Relaxed structures: BaMgSbH

In BaMgSbH, every Sb atom was replaced by P or As. Each began in the structure of BaMgSbH, and the atoms and the lattice relaxed within its symmetry.

BaMgSbH (P3m1), relaxed in PBEsol (Quantum ESPRESSO):
{"group": "P3m1", "cell": {"a": 4.745, "c": 5.013}, "sites": [["Ba", "1a", 0, 0, 0.0054], ["H", "1b", "1/3", "2/3", 0.0644], ["Mg", "1b", "1/3", "2/3", 0.4519], ["Sb", "1c", "2/3", "1/3", 0.542]]}

BaMgSbH (P3m1), relaxed in mBEEF (VASP):
{"group": "P3m1", "cell": {"a": 4.756, "c": 5.368}, "sites": [["Ba", "1a", 0, 0, 0.9951], ["H", "1b", "1/3", "2/3", 0.0857], ["Mg", "1b", "1/3", "2/3", 0.4395], ["Sb", "1c", "2/3", "1/3", 0.5435]]}

BaMgSbH (P3m1), relaxed in optB88-vdW (SIESTA):
{"group": "P3m1", "cell": {"a": 4.778, "c": 5.252}, "sites": [["Ba", "1a", 0, 0, 0.9998], ["H", "1b", "1/3", "2/3", 0.0754], ["Mg", "1b", "1/3", "2/3", 0.4394], ["Sb", "1c", "2/3", "1/3", 0.5492]]}

BaMgPH (P3m1), relaxed in optB88-vdW (SIESTA):
{"group": "P3m1", "cell": {"a": 4.436, "c": 5.077}, "sites": [["Ba", "1a", 0, 0, 0.9884], ["H", "1b", "1/3", "2/3", 0.0782], ["Mg", "1b", "1/3", "2/3", 0.4587], ["P", "1c", "2/3", "1/3", 0.5386]]}

BaMgAsH (P3m1), relaxed in optB88-vdW (SIESTA):
{"group": "P3m1", "cell": {"a": 4.527, "c": 5.14}, "sites": [["As", "1c", "2/3", "1/3", 0.5426], ["Ba", "1a", 0, 0, 0.99], ["H", "1b", "1/3", "2/3", 0.0781], ["Mg", "1b", "1/3", "2/3", 0.4531]]}

BaMgAsH (P3m1), held on the lattice of BaMgSbH, relaxed in r2SCAN (VASP):
{"group": "P3m1", "cell": {"a": 4.759, "c": 5.26}, "sites": [["As", "1c", "2/3", "1/3", 0.5392], ["Ba", "1a", 0, 0, 0.9856], ["H", "1b", "1/3", "2/3", 0.0868], ["Mg", "1b", "1/3", "2/3", 0.4523]]}

BaMgAsH (P3m1), held on the lattice of BaMgSbH, relaxed in PBEsol (Quantum ESPRESSO):
{"group": "P3m1", "cell": {"a": 4.745, "c": 5.013}, "sites": [["As", "1c", "2/3", "1/3", 0.5357], ["Ba", "1a", 0, 0, 0.995], ["H", "1b", "1/3", "2/3", 0.0703], ["Mg", "1b", "1/3", "2/3", 0.4628]]}

BaMgAsH (P3m1), held on the lattice of BaMgSbH, relaxed in mBEEF (VASP):
{"group": "P3m1", "cell": {"a": 4.756, "c": 5.366}, "sites": [["As", "1c", "2/3", "1/3", 0.5444], ["Ba", "1a", 0, 0, 0.9766], ["H", "1b", "1/3", "2/3", 0.0932], ["Mg", "1b", "1/3", "2/3", 0.4496]]}

BaMgAsH (P3m1), held on the lattice of BaMgSbH, relaxed in optB88-vdW (SIESTA):
{"group": "P3m1", "cell": {"a": 4.777, "c": 5.255}, "sites": [["As", "1c", "2/3", "1/3", 0.544], ["Ba", "1a", 0, 0, 0.9851], ["H", "1b", "1/3", "2/3", 0.0831], ["Mg", "1b", "1/3", "2/3", 0.4515]]}
